Relaxed crystal structures

Sc3SeS2 (P-3m1), no spin, relaxed in r2SCAN:
{"group": "P-3m1", "cell": {"a": 3.744, "c": 9.169}, "sites": [["Se", "1a", 0, 0, 0], ["Sc", "2d", "1/3", "2/3", 0.1852], ["S", "2d", "1/3", "2/3", 0.6612], ["Sc", "1b", 0, 0, 0.5]]}

Sc4GeS3 (R-3m), relaxed in r2SCAN:
{"group": "R-3m", "cell": {"a": 3.743, "c": 36.862}, "sites": [["Ge", "3a", 0, 0, 0], ["Sc", "6c", 0, 0, 0.3758], ["Sc", "6c", 0, 0, 0.1277], ["S", "6c", 0, 0, 0.2473], ["S", "3b", 0, 0, 0.5]]}
